Relaxed structures from a DFT study of an adatom of H on free-standing monolayer WS2 (2H) under 4% biaxial tension

They can include metastable forms and reference structures, such as a clean host or a free molecule. Learned potentials proposed many of the starting structures, and made any amorphous part.

A slab (HS72W36, charge -1, net moment 2 μB), relaxed in r2SCAN+rVV10:
109
Lattice="19.7807 0 0 -9.8903 17.1306 0 0 0 19" pbc="T T F"
S 0.016 1.926 7.381
S 3.308 1.909 7.387
S 6.598 1.906 7.381
S 9.888 1.906 7.381
S 13.179 1.909 7.386
S 16.471 1.927 7.381
S -1.647 4.766 7.384
S 1.656 4.768 7.382
S 4.951 4.76 7.381
S 8.244 4.759 7.381
S 11.537 4.761 7.381
S 14.831 4.768 7.382
S -3.295 7.617 7.379
S 0.002 7.617 7.379
S 3.299 7.613 7.38
S 6.596 7.609 7.381
S 9.892 7.61 7.382
S 13.189 7.613 7.38
S -4.941 10.466 7.38
S -1.647 10.468 7.378
S 1.647 10.466 7.379
S 4.941 10.458 7.381
S 8.244 10.458 7.386
S 11.546 10.459 7.382
S -6.585 13.32 7.384
S -3.292 13.322 7.379
S -0.001 13.322 7.379
S 3.291 13.319 7.383
S 6.581 13.299 7.38
S 9.906 13.299 7.381
S -8.214 16.179 7.381
S -4.933 16.179 7.382
S -1.647 16.179 7.38
S 1.639 16.179 7.381
S 4.919 16.18 7.38
S 8.244 16.178 7.454
W 0.081 0.046 8.904
W 3.318 0.001 8.904
W 6.601 0.002 8.899
W 9.886 0.002 8.899
W 13.168 0.002 8.903
W 16.406 0.045 8.902
W -1.647 2.864 8.902
W 1.661 2.871 8.904
W 4.955 2.859 8.901
W 8.244 2.857 8.9
W 11.533 2.86 8.901
W 14.825 2.871 8.903
W -3.298 5.718 8.899
W 0.004 5.718 8.899
W 3.303 5.714 8.899
W 6.597 5.709 8.9
W 9.89 5.709 8.9
W 13.184 5.714 8.9
W -4.943 8.565 8.898
W -1.647 8.567 8.897
W 1.649 8.565 8.898
W 4.946 8.559 8.899
W 8.244 8.556 8.901
W 11.542 8.559 8.9
W -6.586 11.414 8.899
W -3.293 11.419 8.897
W 0 11.419 8.897
W 3.292 11.414 8.898
W 6.586 11.402 8.903
W 9.901 11.402 8.904
W 8.243 14.184 8.902
W -8.232 14.271 8.901
W -4.935 14.273 8.899
W -1.647 14.275 8.898
W 1.642 14.274 8.898
W 4.937 14.271 8.899
S 8.243 16.178 10.265
S 0.015 1.936 10.424
S 3.311 1.91 10.42
S 6.6 1.905 10.419
S 9.888 1.905 10.419
S 13.176 1.91 10.419
S 16.471 1.934 10.423
S -1.647 4.769 10.415
S 1.656 4.773 10.419
S 4.951 4.761 10.419
S 8.244 4.758 10.419
S 11.537 4.761 10.419
S 14.832 4.772 10.419
S -3.295 7.618 10.417
S 0.001 7.618 10.416
S 3.297 7.614 10.417
S 6.594 7.609 10.419
S 9.893 7.609 10.419
S 13.19 7.614 10.418
S -4.939 10.466 10.417
S -1.647 10.469 10.416
S 1.646 10.467 10.416
S 4.937 10.457 10.419
S 8.243 10.455 10.42
S 11.55 10.457 10.42
S -6.583 13.319 10.415
S -3.291 13.321 10.416
S -0.002 13.321 10.416
S 3.289 13.319 10.414
S 6.574 13.296 10.422
S 9.911 13.297 10.423
S -8.206 16.175 10.424
S -4.928 16.176 10.419
S -1.647 16.178 10.418
S 1.635 16.177 10.418
S 4.913 16.175 10.421
H 8.238 16.176 11.622

A slab (HS72W36, charge -1), relaxed in r2SCAN+rVV10:
109
Lattice="19.7807 0 0 -9.8903 17.1306 0 0 0 19" pbc="T T F"
S 0.016 1.925 7.379
S 3.307 1.908 7.385
S 6.598 1.904 7.381
S 9.888 1.904 7.381
S 13.178 1.908 7.385
S 16.47 1.925 7.379
S -1.647 4.764 7.383
S 1.655 4.766 7.381
S 4.95 4.759 7.381
S 8.243 4.757 7.381
S 11.536 4.759 7.381
S 14.831 4.766 7.381
S -3.296 7.615 7.379
S 0.001 7.615 7.379
S 3.298 7.612 7.38
S 6.595 7.608 7.381
S 9.891 7.608 7.381
S 13.188 7.612 7.38
S -4.942 10.466 7.38
S -1.647 10.467 7.379
S 1.647 10.466 7.38
S 4.941 10.458 7.381
S 8.243 10.456 7.386
S 11.545 10.458 7.381
S -6.587 13.319 7.384
S -3.293 13.321 7.38
S -0.002 13.321 7.38
S 3.292 13.319 7.384
S 6.582 13.299 7.379
S 9.904 13.299 7.379
S -8.214 16.179 7.379
S -4.933 16.178 7.381
S -1.647 16.178 7.38
S 1.638 16.178 7.381
S 4.919 16.179 7.379
S 8.243 16.178 7.451
W 0.078 0.043 8.9
W 3.317 0 8.902
W 6.6 0.001 8.899
W 9.886 0 8.899
W 13.169 0 8.902
W 16.408 0.043 8.901
W -1.647 2.861 8.899
W 1.66 2.87 8.902
W 4.953 2.858 8.901
W 8.243 2.856 8.9
W 11.532 2.858 8.901
W 14.826 2.87 8.902
W -3.299 5.716 8.899
W 0.004 5.716 8.898
W 3.302 5.713 8.899
W 6.596 5.708 8.9
W 9.89 5.708 8.9
W 13.184 5.713 8.899
W -4.944 8.564 8.898
W -1.647 8.566 8.897
W 1.649 8.564 8.898
W 4.945 8.558 8.899
W 8.243 8.556 8.901
W 11.541 8.558 8.899
W -6.588 11.413 8.899
W -3.294 11.418 8.898
W -0.001 11.418 8.898
W 3.293 11.413 8.899
W 6.586 11.402 8.902
W 9.9 11.402 8.903
W 8.243 14.185 8.901
W -8.234 14.271 8.899
W -4.937 14.273 8.899
W -1.647 14.274 8.898
W 1.642 14.273 8.899
W 4.94 14.27 8.899
S 8.244 16.178 10.264
S 0.015 1.932 10.422
S 3.31 1.909 10.418
S 6.599 1.904 10.419
S 9.887 1.904 10.419
S 13.176 1.909 10.418
S 16.471 1.932 10.422
S -1.647 4.766 10.414
S 1.655 4.77 10.418
S 4.95 4.76 10.418
S 8.243 4.757 10.419
S 11.536 4.76 10.419
S 14.831 4.77 10.418
S -3.295 7.616 10.416
S 0.001 7.616 10.416
S 3.297 7.613 10.418
S 6.594 7.608 10.419
S 9.892 7.608 10.419
S 13.189 7.613 10.418
S -4.94 10.466 10.417
S -1.647 10.467 10.416
S 1.646 10.466 10.416
S 4.938 10.456 10.418
S 8.243 10.454 10.418
S 11.548 10.456 10.419
S -6.586 13.318 10.414
S -3.293 13.32 10.416
S -0.002 13.32 10.417
S 3.291 13.318 10.414
S 6.576 13.296 10.421
S 9.91 13.296 10.422
S -8.209 16.175 10.422
S -4.93 16.176 10.418
S -1.647 16.176 10.418
S 1.635 16.176 10.419
S 4.914 16.175 10.421
H 8.246 16.18 11.621

A slab (HS72W36, charge -1), relaxed in r2SCAN+rVV10:
109
Lattice="19.7807 0 0 -9.8903 17.1306 0 0 0 19" pbc="T T F"
S 3.302 1.906 7.833
S 6.597 1.902 7.813
S 9.891 1.906 7.804
S 13.184 1.902 7.814
S 16.478 1.906 7.834
S -1.652 4.769 7.824
S 1.652 4.769 7.823
S 4.947 4.761 7.813
S 8.243 4.758 7.803
S 11.538 4.758 7.804
S 14.835 4.761 7.815
S -3.297 7.619 7.802
S 0 7.62 7.808
S 3.297 7.62 7.801
S 6.596 7.611 7.804
S 9.891 7.612 7.804
S 13.185 7.611 7.805
S -4.94 10.464 7.802
S -1.647 10.469 7.8
S 1.647 10.469 7.799
S 4.94 10.465 7.802
S 8.24 10.465 7.815
S 11.542 10.465 7.815
S -6.586 13.315 7.824
S -3.291 13.319 7.808
S 0 13.321 7.799
S 3.291 13.32 7.809
S 6.586 13.315 7.824
S 9.89 13.316 7.834
S -4.935 16.176 7.824
S -1.643 16.175 7.801
S 1.643 16.175 7.802
S 4.935 16.176 7.825
S 0 1.889 7.926
S -8.255 16.185 7.926
S 8.254 16.185 7.927
W 4.953 2.859 9.337
W 8.246 2.858 9.325
W 11.534 2.858 9.326
W 14.828 2.859 9.338
W -3.301 5.731 9.332
W 0 5.729 9.337
W 3.302 5.731 9.331
W 6.599 5.711 9.325
W 9.891 5.709 9.324
W 13.182 5.711 9.326
W -4.944 8.565 9.323
W -1.65 8.573 9.323
W 1.651 8.573 9.323
W 4.944 8.565 9.322
W 8.243 8.559 9.326
W 11.538 8.559 9.326
W -6.578 11.405 9.332
W -3.29 11.414 9.323
W 0 11.42 9.321
W 3.29 11.414 9.323
W 6.578 11.405 9.332
W 9.891 11.41 9.338
W -4.928 14.265 9.337
W -1.64 14.272 9.323
W 1.64 14.272 9.323
W 4.928 14.265 9.338
W -3.276 17.124 9.331
W 0 17.129 9.322
W 3.276 17.124 9.331
W 3.357 0.016 9.366
W 16.423 0.016 9.367
W 1.694 2.899 9.366
W 18.088 2.9 9.367
W 8.226 14.213 9.367
W 11.555 14.213 9.367
W 0 0 9.524
S 6.61 1.904 10.847
S 9.89 1.904 10.843
S 13.17 1.904 10.848
S 4.955 4.771 10.847
S 8.245 4.759 10.845
S 11.535 4.759 10.845
S 14.827 4.771 10.849
S -3.298 7.628 10.847
S 0 7.634 10.846
S 3.299 7.628 10.847
S 6.595 7.612 10.843
S 9.89 7.609 10.845
S 13.186 7.612 10.844
S -4.933 10.459 10.847
S -1.645 10.47 10.844
S 1.645 10.47 10.843
S 4.933 10.458 10.847
S 8.234 10.453 10.848
S 11.546 10.453 10.849
S -3.278 13.313 10.846
S 0 13.319 10.843
S 3.278 13.312 10.846
S -1.634 16.173 10.846
S 1.634 16.172 10.847
S 3.327 1.92 10.88
S 16.454 1.92 10.881
S 0.001 2.062 10.891
S -1.662 4.807 10.865
S 1.664 4.807 10.864
S -6.558 13.286 10.865
S 6.558 13.285 10.865
S 9.891 13.288 10.882
S -8.104 16.099 10.892
S 8.105 16.099 10.892
S -4.895 16.167 10.864
S 4.895 16.167 10.865
H 0.001 0.001 11.201

A slab (HS72W36, charge -1), relaxed in HSE06:
109
Lattice="19.7116 0 0 -9.8558 17.0708 0 0 0 19" pbc="T T F"
S 3.294 1.902 7.834
S 6.575 1.896 7.814
S 9.855 1.9 7.802
S 13.136 1.895 7.811
S 16.419 1.901 7.831
S 4.929 4.747 7.815
S 8.214 4.743 7.803
S 11.497 4.743 7.801
S 14.783 4.747 7.811
S -1.646 4.755 7.821
S 1.648 4.754 7.823
S -3.285 7.596 7.798
S 0.001 7.595 7.807
S 3.286 7.595 7.802
S 6.573 7.586 7.805
S 9.855 7.587 7.803
S 13.139 7.586 7.802
S -4.921 10.429 7.799
S -1.64 10.434 7.797
S 1.641 10.434 7.798
S 4.922 10.428 7.801
S 8.209 10.429 7.815
S 11.502 10.43 7.813
S -6.563 13.269 7.823
S -3.279 13.274 7.807
S 0 13.275 7.797
S 3.28 13.274 7.807
S 6.563 13.267 7.823
S 9.856 13.268 7.834
S -4.916 16.121 7.823
S -1.636 16.119 7.799
S 1.636 16.119 7.799
S 4.916 16.12 7.821
S 0.002 1.88 7.934
S -8.229 16.132 7.935
S 8.229 16.13 7.934
W 8.218 2.849 9.319
W 11.494 2.849 9.318
W 4.937 2.851 9.333
W 14.776 2.85 9.329
W -3.289 5.714 9.323
W 0 5.71 9.331
W 3.289 5.714 9.327
W 6.576 5.693 9.321
W 9.856 5.691 9.317
W 13.136 5.693 9.318
W -4.926 8.537 9.314
W -1.645 8.546 9.316
W 1.645 8.546 9.318
W 4.926 8.537 9.318
W 8.214 8.53 9.321
W 11.498 8.53 9.319
W -6.552 11.365 9.325
W -3.278 11.374 9.316
W 0 11.381 9.315
W 3.278 11.374 9.318
W 6.552 11.366 9.327
W 9.856 11.371 9.333
W -4.911 14.217 9.331
W -1.633 14.223 9.316
W 1.633 14.223 9.316
W 4.912 14.217 9.331
W -3.263 17.063 9.325
W 0 17.069 9.315
W 3.263 17.063 9.323
W 3.351 0.019 9.363
W 16.36 0.019 9.36
W 1.692 2.894 9.363
W 18.02 2.894 9.36
W 8.196 14.159 9.363
W 11.515 14.159 9.363
W 0 0.001 9.533
S 6.589 1.897 10.837
S 9.857 1.898 10.831
S 13.124 1.897 10.835
S 8.217 4.744 10.835
S 11.496 4.744 10.833
S 4.937 4.757 10.838
S 14.775 4.757 10.834
S -3.287 7.604 10.835
S -0.001 7.609 10.835
S 3.286 7.604 10.838
S 6.572 7.587 10.834
S 9.857 7.583 10.834
S 13.141 7.586 10.831
S -4.914 10.423 10.836
S -1.639 10.435 10.832
S 1.638 10.435 10.834
S 4.914 10.423 10.838
S 8.205 10.417 10.838
S 11.508 10.417 10.837
S -3.266 13.267 10.834
S 0 13.273 10.833
S 3.267 13.268 10.835
S -1.627 16.116 10.836
S 1.628 16.116 10.835
S 3.319 1.917 10.872
S 16.393 1.917 10.868
S 0 2.061 10.88
S -1.659 4.794 10.854
S 1.657 4.794 10.856
S -6.533 13.238 10.855
S 6.533 13.239 10.856
S 9.856 13.239 10.871
S -8.072 16.041 10.881
S 8.071 16.042 10.88
S -4.875 16.11 10.855
S 4.876 16.111 10.854
H 0.002 0.001 11.203

A slab (HS72W36, charge -1), relaxed in HSE06:
109
Lattice="19.7116 0 0 -9.8558 17.0708 0 0 0 19" pbc="T T F"
S 3.299 1.904 7.415
S 6.582 1.897 7.433
S 9.864 1.897 7.448
S 0 1.962 7.384
S -1.648 4.748 7.446
S 8.221 4.746 7.445
S 1.646 4.762 7.425
S 4.935 4.751 7.433
S -0.005 7.593 7.442
S 3.285 7.592 7.439
S 6.575 7.593 7.448
S -1.647 10.43 7.446
S 1.638 10.432 7.445
S -6.57 13.27 7.447
S -3.283 13.27 7.442
S -0.002 13.274 7.445
S -8.159 16.09 7.386
S -4.91 16.115 7.425
S -1.639 16.119 7.439
S 13.15 1.895 7.464
S 16.427 1.866 7.494
S 11.505 4.742 7.457
S 14.787 4.729 7.468
S -3.289 7.586 7.455
S 9.859 7.592 7.457
S 13.141 7.587 7.46
S -4.931 10.43 7.455
S 4.925 10.432 7.45
S 8.217 10.44 7.464
S 11.49 10.441 7.468
S 3.282 13.275 7.454
S 6.572 13.285 7.487
S 9.83 13.291 7.493
S 1.642 16.119 7.451
S 4.936 16.12 7.488
S 8.184 16.105 7.516
W 0.064 0.04 8.803
W 4.934 2.848 8.94
W 1.647 2.858 8.925
W -6.558 17.068 8.924
W 6.574 -0.001 8.95
W 8.216 2.846 8.958
W 11.501 2.843 8.973
W 14.785 2.837 8.992
W -1.623 2.854 8.96
W -3.28 5.691 8.973
W 0.001 5.697 8.954
W 3.287 5.694 8.95
W 6.573 5.692 8.958
W 9.858 5.691 8.969
W 13.144 5.69 8.977
W -4.927 8.536 8.974
W -1.643 8.537 8.965
W 1.64 8.535 8.959
W 4.923 8.532 8.962
W 8.213 8.537 8.973
W 11.5 8.537 8.977
W -6.567 11.385 8.973
W -3.284 11.379 8.965
W -0.005 11.378 8.962
W 3.276 11.376 8.967
W 6.56 11.366 8.978
W 9.849 11.385 8.992
W -8.199 14.237 8.961
W -4.923 14.224 8.955
W -1.645 14.224 8.959
W 1.634 14.22 8.967
W 4.906 14.212 8.989
W -0.005 17.067 8.962
W 3.268 17.069 8.979
W 8.178 14.222 9.055
W 6.552 17.04 9.056
S 0.018 1.848 10.426
S 3.284 1.895 10.44
S -8.248 16.163 10.425
S 6.566 1.897 10.465
S 9.85 1.894 10.48
S 13.132 1.894 10.5
S 16.446 1.918 10.509
S -1.628 4.743 10.479
S 1.645 4.736 10.463
S 4.926 4.738 10.465
S 8.21 4.74 10.478
S 11.498 4.741 10.489
S 14.789 4.744 10.495
S -3.281 7.589 10.488
S 0.002 7.586 10.477
S 3.281 7.581 10.475
S 6.566 7.583 10.48
S 9.855 7.586 10.489
S 13.143 7.588 10.492
S -4.924 10.435 10.488
S -1.643 10.432 10.482
S 1.634 10.426 10.48
S 4.912 10.418 10.486
S 8.206 10.425 10.5
S 11.503 10.435 10.495
S 6.527 13.234 10.516
S -6.563 13.29 10.479
S -3.286 13.28 10.477
S -0.009 13.273 10.48
S 3.261 13.263 10.494
S 9.883 13.282 10.51
S -4.932 16.128 10.463
S -1.65 16.121 10.475
S 1.623 16.115 10.487
S 4.869 16.106 10.516
S 7.975 15.983 10.778
H 7.008 15.422 11.616

A slab (HS72W36, charge -2, net moment 1 μB), relaxed in r2SCAN+rVV10:
109
Lattice="19.7807 0 0 -9.8903 17.1306 0 0 0 19" pbc="T T F"
S 0.016 1.929 7.391
S 3.308 1.908 7.398
S 6.599 1.903 7.394
S 9.888 1.904 7.394
S 13.178 1.907 7.398
S 16.471 1.929 7.388
S -1.648 4.767 7.396
S 1.656 4.768 7.394
S 4.95 4.759 7.395
S 8.243 4.757 7.394
S 11.536 4.758 7.394
S 14.831 4.768 7.394
S -3.296 7.616 7.392
S 0.001 7.617 7.393
S 3.296 7.612 7.393
S 6.595 7.607 7.395
S 9.892 7.608 7.394
S 13.188 7.612 7.393
S -4.94 10.465 7.392
S -1.648 10.467 7.391
S 1.646 10.465 7.392
S 4.939 10.456 7.393
S 8.241 10.455 7.398
S 11.546 10.456 7.395
S -6.583 13.316 7.395
S -3.292 13.319 7.393
S -0.002 13.32 7.392
S 3.289 13.317 7.396
S 6.579 13.294 7.39
S 9.908 13.296 7.39
S -8.21 16.175 7.391
S -4.932 16.177 7.395
S -1.647 16.177 7.393
S 1.637 16.176 7.393
S 4.915 16.176 7.388
S 8.24 16.177 7.465
W 0.083 0.046 8.907
W 3.318 0.001 8.912
W 6.602 -0.001 8.91
W 9.886 -0.001 8.91
W 13.167 -0.002 8.912
W 16.396 0.049 8.907
W -1.648 2.865 8.908
W 1.662 2.872 8.912
W 4.954 2.857 8.911
W 8.243 2.855 8.911
W 11.533 2.857 8.911
W 14.826 2.87 8.912
W -3.298 5.718 8.909
W 0.004 5.717 8.909
W 3.302 5.714 8.91
W 6.597 5.707 8.911
W 9.89 5.707 8.911
W 13.184 5.713 8.91
W -4.943 8.564 8.909
W -1.648 8.567 8.908
W 1.649 8.564 8.909
W 4.943 8.557 8.91
W 8.243 8.555 8.911
W 11.542 8.556 8.91
W -6.585 11.413 8.909
W -3.293 11.417 8.908
W -0.002 11.417 8.908
W 3.292 11.411 8.909
W 6.583 11.398 8.912
W 9.898 11.4 8.912
W 8.242 14.176 8.907
W -8.228 14.266 8.908
W -4.936 14.27 8.909
W -1.647 14.273 8.909
W 1.64 14.272 8.909
W 4.938 14.269 8.908
S 8.241 16.178 10.254
S 0.015 1.933 10.426
S 3.309 1.909 10.426
S 6.599 1.902 10.427
S 9.888 1.903 10.427
S 13.176 1.908 10.425
S 16.472 1.933 10.429
S -1.648 4.767 10.421
S 1.655 4.771 10.427
S 4.949 4.76 10.426
S 8.243 4.757 10.427
S 11.537 4.759 10.427
S 14.832 4.771 10.426
S -3.295 7.617 10.425
S 0 7.617 10.425
S 3.295 7.613 10.427
S 6.594 7.607 10.426
S 9.893 7.608 10.427
S 13.189 7.612 10.426
S -4.939 10.465 10.425
S -1.648 10.467 10.425
S 1.645 10.465 10.425
S 4.936 10.455 10.427
S 8.241 10.453 10.426
S 11.549 10.455 10.425
S -6.583 13.316 10.422
S -3.291 13.318 10.425
S -0.003 13.319 10.425
S 3.289 13.317 10.421
S 6.574 13.294 10.427
S 9.913 13.296 10.427
S -8.207 16.172 10.426
S -4.93 16.175 10.425
S -1.647 16.175 10.426
S 1.635 16.174 10.427
S 4.912 16.173 10.429
H 8.236 16.178 11.612

A slab (HS72W36, charge -2, net moment 3 μB), relaxed in r2SCAN+rVV10:
109
Lattice="19.7807 0 0 -9.8903 17.1306 0 0 0 19" pbc="T T F"
S 3.308 1.918 7.425
S 6.6 1.907 7.424
S 9.895 1.905 7.425
S 13.191 1.902 7.429
S 16.489 1.916 7.418
S 0.028 1.982 7.386
S -1.65 4.775 7.424
S 1.658 4.789 7.419
S 4.952 4.764 7.421
S 8.246 4.759 7.425
S 11.541 4.757 7.426
S 14.835 4.763 7.424
S -3.3 7.62 7.423
S -0.004 7.625 7.42
S 3.293 7.617 7.421
S 6.594 7.609 7.422
S 9.892 7.61 7.426
S 13.187 7.614 7.425
S 4.924 10.447 7.421
S -4.945 10.469 7.422
S -1.654 10.473 7.423
S 1.637 10.468 7.421
S 8.236 10.455 7.428
S 11.54 10.462 7.423
S -6.579 13.317 7.423
S -3.295 13.325 7.422
S -0.006 13.325 7.423
S 3.281 13.318 7.425
S 6.536 13.261 7.385
S 9.912 13.305 7.427
S -8.209 16.174 7.425
S -4.935 16.184 7.421
S -1.646 16.181 7.424
S 1.646 16.18 7.424
S 4.937 16.17 7.419
S 8.294 16.149 7.517
W 3.317 0.007 8.941
W 6.599 0.002 8.941
W 9.89 0.001 8.942
W 16.436 0.029 8.932
W 0.12 0.149 8.938
W -1.633 2.872 8.937
W 1.658 2.897 8.941
W 4.954 2.867 8.941
W 8.247 2.857 8.942
W 11.542 2.855 8.943
W 14.843 2.862 8.942
W -3.299 5.719 8.94
W 0.001 5.729 8.939
W 3.305 5.721 8.939
W 6.596 5.711 8.941
W 9.893 5.708 8.943
W 13.188 5.713 8.942
W -4.947 8.569 8.941
W -1.651 8.572 8.94
W 1.643 8.569 8.94
W 4.941 8.555 8.941
W 8.238 8.556 8.943
W 11.54 8.564 8.942
W -6.59 11.415 8.942
W -3.3 11.424 8.941
W -0.007 11.421 8.94
W 3.281 11.411 8.94
W 6.561 11.394 8.942
W 9.895 11.406 8.943
W 8.167 14.099 8.938
W -8.213 14.265 8.942
W -4.936 14.278 8.941
W -1.652 14.277 8.941
W 1.64 14.275 8.94
W 4.937 14.255 8.938
W 3.295 17.123 8.942
S 8.306 16.143 10.258
S 3.309 1.92 10.455
S 6.599 1.907 10.458
S 9.894 1.904 10.459
S 13.191 1.903 10.456
S 16.492 1.915 10.456
S 0.025 1.989 10.491
S -1.649 4.775 10.453
S 1.657 4.791 10.459
S 4.95 4.764 10.46
S 8.245 4.759 10.459
S 11.542 4.758 10.459
S 14.837 4.764 10.459
S -3.299 7.62 10.458
S -0.004 7.624 10.459
S 3.292 7.617 10.459
S 6.592 7.609 10.461
S 9.891 7.61 10.459
S 13.188 7.614 10.459
S 4.921 10.446 10.461
S -4.944 10.469 10.46
S -1.654 10.473 10.458
S 1.637 10.468 10.459
S 8.235 10.454 10.457
S 11.542 10.461 10.462
S -6.577 13.317 10.46
S -3.295 13.325 10.46
S -0.006 13.324 10.458
S 3.282 13.318 10.454
S 6.531 13.261 10.492
S 9.912 13.302 10.457
S -8.204 16.177 10.458
S -4.933 16.183 10.46
S -1.647 16.181 10.458
S 1.645 16.177 10.459
S 4.94 16.169 10.456
H 8.254 16.168 11.615

A slab (HS72W36, charge -2, net moment 1 μB), relaxed in r2SCAN+rVV10:
109
Lattice="19.7807 0 0 -9.8903 17.1306 0 0 0 19" pbc="T T F"
S 0.002 1.945 7.403
S 3.305 1.908 7.423
S 6.6 1.904 7.432
S 9.893 1.903 7.442
S -1.656 4.755 7.449
S 1.65 4.772 7.428
S 4.949 4.763 7.432
S 8.245 4.76 7.44
S 11.539 4.758 7.449
S -3.302 7.61 7.449
S -0.006 7.613 7.44
S 3.295 7.616 7.437
S 6.595 7.615 7.442
S 9.891 7.614 7.449
S -4.951 10.465 7.449
S -1.654 10.465 7.443
S 1.644 10.466 7.441
S 4.942 10.466 7.445
S -6.6 13.318 7.448
S -3.299 13.318 7.44
S -0.004 13.32 7.441
S 3.294 13.321 7.447
S -8.204 16.16 7.403
S -4.932 16.173 7.428
S -1.647 16.176 7.437
S 1.645 16.177 7.445
S 13.187 1.904 7.455
S 16.477 1.889 7.473
S 14.833 4.752 7.457
S 13.184 7.611 7.452
S 8.243 10.468 7.454
S 11.533 10.469 7.456
S 6.593 13.32 7.466
S 9.875 13.324 7.473
S 4.942 16.179 7.466
S 8.238 16.176 7.53
W 0.08 0.046 8.877
W 6.596 0 8.95
W 1.652 2.866 8.937
W 4.95 2.857 8.944
W 3.298 5.711 8.95
W -6.582 17.127 8.937
W 9.884 -0.002 8.958
W 13.171 0.001 8.97
W -1.643 2.851 8.967
W 8.242 2.855 8.955
W 11.535 2.854 8.966
W 14.83 2.853 8.98
W -3.298 5.709 8.968
W 0 5.711 8.955
W 6.593 5.709 8.955
W 9.889 5.709 8.963
W 13.185 5.709 8.969
W -1.651 8.563 8.961
W 1.645 8.562 8.956
W 4.941 8.56 8.958
W 8.24 8.562 8.966
W 11.537 8.563 8.969
W 14.833 8.563 8.967
W -6.595 11.419 8.968
W -3.3 11.418 8.961
W -0.005 11.417 8.958
W 3.29 11.415 8.961
W 6.587 11.405 8.97
W 9.886 11.415 8.979
W 8.223 14.247 9.014
W -8.242 14.281 8.967
W -4.944 14.275 8.955
W -1.652 14.273 8.956
W 1.641 14.271 8.961
W 4.931 14.267 8.974
W 6.56 17.127 9.015
S 0.018 1.894 10.453
S 3.3 1.905 10.452
S 6.591 1.904 10.467
S 9.883 1.901 10.476
S 13.174 1.904 10.49
S 16.484 1.92 10.501
S -1.643 4.758 10.478
S 1.653 4.758 10.466
S 4.944 4.755 10.467
S 8.238 4.756 10.474
S 11.534 4.758 10.483
S 14.833 4.762 10.488
S -3.297 7.613 10.482
S -0.001 7.61 10.474
S 3.293 7.608 10.471
S 6.588 7.607 10.476
S 9.887 7.609 10.483
S 13.185 7.612 10.485
S -4.945 10.468 10.482
S -1.651 10.466 10.477
S 1.641 10.463 10.475
S 4.933 10.455 10.479
S 8.236 10.457 10.49
S 11.541 10.464 10.488
S -6.591 13.328 10.478
S -3.299 13.324 10.474
S -0.008 13.32 10.475
S 3.281 13.314 10.483
S 6.564 13.287 10.498
S 9.905 13.314 10.501
S -8.24 16.198 10.453
S -4.943 16.182 10.466
S -1.654 16.178 10.472
S 1.631 16.174 10.48
S 4.899 16.171 10.498
S 8.098 16.095 10.645
H 7.212 15.583 11.597

A slab (HS72W36, net moment 1 μB), relaxed in r2SCAN+rVV10:
109
Lattice="19.7807 0 0 -9.8903 17.1306 0 0 0 19" pbc="T T F"
S 0.042 1.925 7.964
S 3.311 1.907 7.98
S 6.599 1.904 7.979
S 9.888 1.902 7.98
S 13.176 1.905 7.981
S 16.449 1.924 7.972
S -1.647 4.766 7.979
S 1.657 4.772 7.98
S 4.951 4.761 7.979
S 8.244 4.759 7.98
S 11.536 4.76 7.983
S 14.828 4.767 7.982
S -3.297 7.615 7.984
S 0.001 7.616 7.982
S 3.3 7.617 7.981
S 6.595 7.613 7.98
S 9.89 7.611 7.981
S 13.186 7.616 7.981
S -4.945 10.468 7.981
S -1.648 10.469 7.982
S 1.648 10.469 7.982
S 4.943 10.464 7.981
S 8.242 10.462 7.979
S 11.54 10.463 7.979
S -6.593 13.322 7.98
S -3.296 13.323 7.98
S 0 13.323 7.982
S 3.295 13.321 7.981
S 6.586 13.309 7.979
S 9.894 13.309 7.979
S 8.244 16.131 7.964
S -8.241 16.177 7.975
S -4.945 16.178 7.98
S -1.648 16.178 7.98
S 1.647 16.178 7.983
S 4.941 16.173 7.979
W 3.296 -0.001 9.499
W 6.595 0.001 9.5
W 9.888 0 9.502
W 13.186 0.001 9.502
H 18.131 0.956 9.502
W -1.637 2.877 9.501
W 1.672 2.872 9.5
W 4.956 2.858 9.5
W 8.243 2.856 9.501
W 11.532 2.856 9.503
W 14.812 2.868 9.503
W -3.298 5.711 9.504
W 0.004 5.715 9.502
W 3.305 5.715 9.501
W 6.597 5.711 9.501
W 9.889 5.71 9.502
W 13.183 5.716 9.504
W -4.947 8.567 9.503
W -1.648 8.566 9.503
W 1.65 8.567 9.503
W 4.948 8.564 9.502
W 8.242 8.562 9.501
W 11.538 8.563 9.502
W -3.298 11.42 9.502
W 0 11.42 9.503
W 3.296 11.418 9.502
W 6.593 11.411 9.501
W 9.893 11.409 9.5
W 13.186 11.418 9.5
W 8.239 14.247 9.499
W -8.242 14.275 9.498
W -4.944 14.275 9.5
W -1.649 14.276 9.501
W 1.648 14.274 9.502
W 4.943 14.269 9.502
W -9.878 17.122 9.499
W 6.582 17.109 9.501
S 0.043 1.924 11.036
S 3.311 1.906 11.019
S 6.597 1.904 11.022
S 9.887 1.902 11.024
S 13.176 1.904 11.024
S 16.45 1.923 11.032
S -1.646 4.764 11.026
S 1.658 4.771 11.022
S 4.951 4.76 11.022
S 8.243 4.759 11.023
S 11.535 4.76 11.023
S 14.828 4.767 11.025
S -3.298 7.615 11.023
S 0.001 7.616 11.024
S 3.3 7.616 11.023
S 6.595 7.612 11.023
S 9.89 7.612 11.023
S 13.186 7.617 11.024
S -4.946 10.47 11.022
S -1.649 10.47 11.023
S 1.648 10.469 11.023
S 4.944 10.464 11.023
S 8.243 10.462 11.022
S 11.54 10.465 11.022
S -6.594 13.324 11.019
S -3.298 13.324 11.022
S -0.001 13.324 11.023
S 3.296 13.322 11.023
S 6.588 13.309 11.022
S 9.895 13.31 11.019
S 8.246 16.13 11.035
S -8.24 16.177 11.022
S -4.946 16.179 11.019
S -1.65 16.179 11.022
S 1.647 16.178 11.022
S 4.942 16.173 11.024
